Relaxed surfaces of FeCo2Sn2 (Pmma)

Miller indices refer to the conventional cell with roughly a = 5.4 Å, b = 4.1 Å, c = 7.3 Å. A slab's termination, or an adsorbate's site, needn't be the most stable one. Unless it was free, the lattice is the bulk crystal's, which may come from another functional.

A (001) slab (8 Co, 4 Fe and 8 Sn atoms, net moment 20.4 μB), relaxed in r2SCAN with the first 10 atoms held:
20
Lattice="4.0428 0 0 0 5.1909 0 0 0 27.7185" pbc="T T F"
Sn 2.021 1.298 5.735
Co 2.021 3.893 6.409
Fe 0 0.003 7.346
Fe 0 2.592 7.346
Co 2.021 1.298 8.396
Sn 2.021 3.893 8.904
Sn 0 1.298 10.126
Co 2.021 0 11.059
Co 2.021 2.595 11.059
Sn 0 3.893 11.991
Sn 2.021 1.298 13.229
Co 2.021 3.893 13.637
Fe 0 0.013 14.732
Fe 0 2.582 14.732
Co 2.021 1.298 15.798
Sn 2.021 3.893 16.2
Sn 0 1.298 17.543
Co 2.021 2.655 18.396
Co 2.021 5.131 18.396
Sn 0 3.893 19.441

A (001) slab with H2O added as an adsorbate (16 Co, 8 Fe, 2 H, 1 O and 16 Sn atoms, net moment 40.2 μB), relaxed in r2SCAN with the first 20 atoms held:
43
Lattice="4.0428 5.1909 0 -4.0428 5.1909 0 0 0 27.7185" pbc="T T F"
Sn -2.021 6.489 5.735
Sn 2.021 6.489 5.735
Co -2.021 3.893 6.409
Co 2.021 3.893 6.409
Fe 0 0.003 7.346
Fe 0 2.592 7.346
Fe 0 5.194 7.346
Fe 0 7.783 7.346
Co -2.021 6.489 8.396
Co 2.021 6.489 8.396
Sn -2.021 3.893 8.904
Sn 2.021 3.893 8.904
Sn 0 1.298 10.126
Sn 0 6.489 10.126
Co -2.021 2.595 11.059
Co 2.021 2.595 11.059
Co -2.021 5.191 11.059
Co 2.021 5.191 11.059
Sn 0 3.893 11.991
Sn 0 9.084 11.991
Sn -1.984 6.512 13.238
Sn 1.984 6.512 13.238
Co -1.985 3.949 13.622
Co 1.985 3.949 13.622
Fe 0 5.102 14.725
Fe 0 7.642 14.713
Fe 0 10.193 14.674
Fe 0 2.438 14.759
Co -2.104 6.223 15.792
Co 2.104 6.223 15.792
Sn -2.083 3.645 16.171
Sn 2.083 3.645 16.171
Sn 0 6.204 17.419
Sn 0 0.976 17.59
Co -2.005 7.553 18.327
Co 2.005 7.553 18.327
Co -2.004 4.835 18.46
Co 2.004 4.835 18.46
Sn 0 3.534 19.353
Sn 0 8.721 19.438
H -0.763 1.399 21.167
H 0.763 1.399 21.167
O 0 1.944 21.414

A (001) slab with H2O added as an adsorbate (16 Co, 8 Fe, 2 H, 1 O and 16 Sn atoms, net moment 40.6 μB), relaxed in r2SCAN with the first 20 atoms held:
43
Lattice="4.0428 5.1909 0 -4.0428 5.1909 0 0 0 27.7185" pbc="T T F"
Sn 0 3.893 5.77
Sn 0 9.084 5.77
Co -2.021 2.652 6.81
Co 2.021 2.652 6.81
Co -2.021 5.134 6.81
Co 2.021 5.134 6.81
Sn 0 1.298 7.677
Sn 0 6.489 7.677
Sn -2.021 3.893 9.001
Sn 2.021 3.893 9.001
Co -2.021 6.489 9.425
Co 2.021 6.489 9.425
Fe 0 0 10.491
Fe 0 2.595 10.491
Fe 0 5.191 10.491
Fe 0 7.786 10.491
Co -2.021 3.893 11.559
Co 2.021 3.893 11.559
Sn -2.021 6.489 11.991
Sn 2.021 6.489 11.991
Sn -0.001 3.894 13.219
Sn -0.001 9.084 13.226
Co 2.017 5.204 14.127
Co -2.025 7.773 14.129
Co -2.02 2.616 14.195
Co -2.02 5.17 14.198
Sn -0.004 1.294 15.109
Sn -0.004 6.494 15.11
Sn 1.981 3.894 16.247
Sn -1.972 3.892 16.434
Co 2.011 6.399 16.774
Co -2.034 6.578 16.782
Fe -3.978 5.21 17.846
Fe 0.065 7.773 17.846
Fe -0.008 2.601 17.912
Fe -0.007 5.189 17.906
Co 2.089 3.9 18.702
Co -2.16 3.897 19.089
Sn 2.089 6.404 19.41
Sn -1.936 6.587 19.415
H 0.112 8.585 20.85
O 0.944 9.051 21.038
H -3.378 4.765 21.238

A (001) slab with NH3 added as an adsorbate (16 Co, 8 Fe, 3 H, 1 N and 16 Sn atoms, net moment 40.6 μB), relaxed in r2SCAN with the first 20 atoms held:
44
Lattice="4.0428 5.1909 0 -4.0428 5.1909 0 0 0 27.7185" pbc="T T F"
Sn -2.021 6.489 5.735
Sn 2.021 6.489 5.735
Co -2.021 3.893 6.409
Co 2.021 3.893 6.409
Fe 0 0.003 7.346
Fe 0 2.592 7.346
Fe 0 5.194 7.346
Fe 0 7.783 7.346
Co -2.021 6.489 8.396
Co 2.021 6.489 8.396
Sn -2.021 3.893 8.904
Sn 2.021 3.893 8.904
Sn 0 1.298 10.126
Sn 0 6.489 10.126
Co -2.021 2.595 11.059
Co 2.021 2.595 11.059
Co -2.021 5.191 11.059
Co 2.021 5.191 11.059
Sn 0 3.893 11.991
Sn 0 9.084 11.991
Sn -2.021 6.501 13.237
Sn 2.021 6.498 13.227
Co 2.021 3.94 13.595
Co -2.021 3.92 13.677
Fe -0.028 2.464 14.741
Fe 0.002 5.076 14.712
Fe 0.028 7.655 14.741
Fe -0.002 10.267 14.712
Co -2.021 6.246 15.783
Co 2.021 6.273 15.79
Sn 2.021 3.685 16.12
Sn -2.021 3.694 16.269
Sn 0.007 0.955 17.487
Sn -0.007 6.146 17.487
Co -2.021 7.552 18.206
Co 2.021 4.843 18.396
Co 2.021 7.514 18.395
Co -2.021 4.85 18.679
Sn 0.063 3.485 19.376
Sn -0.063 8.676 19.376
N -2.021 5.676 20.601
H -2.836 6.263 20.768
H -1.207 6.263 20.768
H -2.021 4.936 21.297

A (001) slab with NH3 added as an adsorbate (16 Co, 8 Fe, 3 H, 1 N and 16 Sn atoms, net moment 40.6 μB), relaxed in r2SCAN with the first 20 atoms held:
44
Lattice="4.0428 5.1909 0 -4.0428 5.1909 0 0 0 27.7185" pbc="T T F"
Sn 0 3.893 5.77
Sn 0 9.084 5.77
Co -2.021 2.652 6.81
Co 2.021 2.652 6.81
Co -2.021 5.134 6.81
Co 2.021 5.134 6.81
Sn 0 1.298 7.677
Sn 0 6.489 7.677
Sn -2.021 3.893 9.001
Sn 2.021 3.893 9.001
Co -2.021 6.489 9.425
Co 2.021 6.489 9.425
Fe 0 0 10.491
Fe 0 2.595 10.491
Fe 0 5.191 10.491
Fe 0 7.786 10.491
Co -2.021 3.893 11.559
Co 2.021 3.893 11.559
Sn -2.021 6.489 11.991
Sn 2.021 6.489 11.991
Sn -0.004 3.893 13.217
Sn 0.001 9.084 13.227
Co 2.015 5.204 14.127
Co -2.028 7.774 14.126
Co -2.019 2.614 14.201
Co -2.019 5.173 14.201
Sn -0.005 1.291 15.111
Sn -0.005 6.496 15.11
Sn 1.959 3.893 16.245
Sn -1.95 3.893 16.435
Co 2.008 6.4 16.784
Co -2.034 6.577 16.784
Fe -3.97 5.22 17.829
Fe 0.073 7.759 17.83
Fe -0.003 2.61 17.934
Fe -0.002 5.178 17.933
Co 2.108 3.894 18.692
Co -2.228 3.896 19.099
Sn 2.113 6.391 19.413
Sn -1.931 6.589 19.413
N -3.02 3.897 21.03
H -3.617 4.709 21.159
H 0.446 8.264 21.175
H -2.301 3.914 21.746

A (001) slab (16 Co, 8 Fe and 16 Sn atoms, net moment 40.8 μB), relaxed in r2SCAN with the first 20 atoms held:
40
Lattice="4.0428 5.1909 0 -4.0428 5.1909 0 0 0 27.7185" pbc="T T F"
Sn -2.021 6.489 5.735
Sn 2.021 6.489 5.735
Co -2.021 3.893 6.409
Co 2.021 3.893 6.409
Fe 0 0.003 7.346
Fe 0 2.592 7.346
Fe 0 5.194 7.346
Fe 0 7.783 7.346
Co -2.021 6.489 8.396
Co 2.021 6.489 8.396
Sn -2.021 3.893 8.904
Sn 2.021 3.893 8.904
Sn 0 1.298 10.126
Sn 0 6.489 10.126
Co -2.021 2.595 11.059
Co 2.021 2.595 11.059
Co -2.021 5.191 11.059
Co 2.021 5.191 11.059
Sn 0 3.893 11.991
Sn 0 9.084 11.991
Sn -2.021 6.5 13.232
Sn 2.021 6.5 13.232
Co -2.021 3.928 13.633
Co 2.021 3.927 13.633
Fe 0 2.478 14.749
Fe 0 5.095 14.717
Fe 0 7.669 14.749
Fe 0 10.286 14.717
Co -2.021 6.311 15.794
Co 2.021 6.311 15.796
Sn -2.021 3.728 16.194
Sn 2.021 3.727 16.195
Sn 0.001 1.099 17.538
Sn -0.001 6.29 17.538
Co -2.021 4.938 18.424
Co 2.021 4.939 18.423
Co -2.021 7.659 18.372
Co 2.021 7.657 18.37
Sn 0 3.672 19.447
Sn 0 8.863 19.447

A (001) slab (16 Co, 8 Fe and 16 Sn atoms, net moment 41.1 μB), relaxed in r2SCAN with the first 20 atoms held:
40
Lattice="4.0428 5.1909 0 -4.0428 5.1909 0 0 0 27.7185" pbc="T T F"
Sn 0 3.893 5.77
Sn 0 9.084 5.77
Co -2.021 2.652 6.81
Co 2.021 2.652 6.81
Co -2.021 5.134 6.81
Co 2.021 5.134 6.81
Sn 0 1.298 7.677
Sn 0 6.489 7.677
Sn -2.021 3.893 9.001
Sn 2.021 3.893 9.001
Co -2.021 6.489 9.425
Co 2.021 6.489 9.425
Fe 0 0 10.491
Fe 0 2.595 10.491
Fe 0 5.191 10.491
Fe 0 7.786 10.491
Co -2.021 3.893 11.559
Co 2.021 3.893 11.559
Sn -2.021 6.489 11.991
Sn 2.021 6.489 11.991
Sn 0 3.892 13.225
Sn 0 9.083 13.224
Co -2.021 5.194 14.16
Co 2.022 5.193 14.16
Co -2.021 7.781 14.162
Co 2.021 7.781 14.161
Sn -0.001 1.296 15.122
Sn 0.001 6.486 15.122
Sn -2.024 3.893 16.314
Sn 2.024 3.894 16.316
Co -2.021 6.49 16.844
Co 2.021 6.493 16.849
Fe 0 2.58 17.887
Fe 0 5.181 17.886
Fe -0.001 7.773 17.889
Fe -0.001 10.37 17.888
Co -2.021 3.869 18.808
Co 2.019 3.871 18.812
Sn -2.021 6.468 19.496
Sn 2.022 6.469 19.501
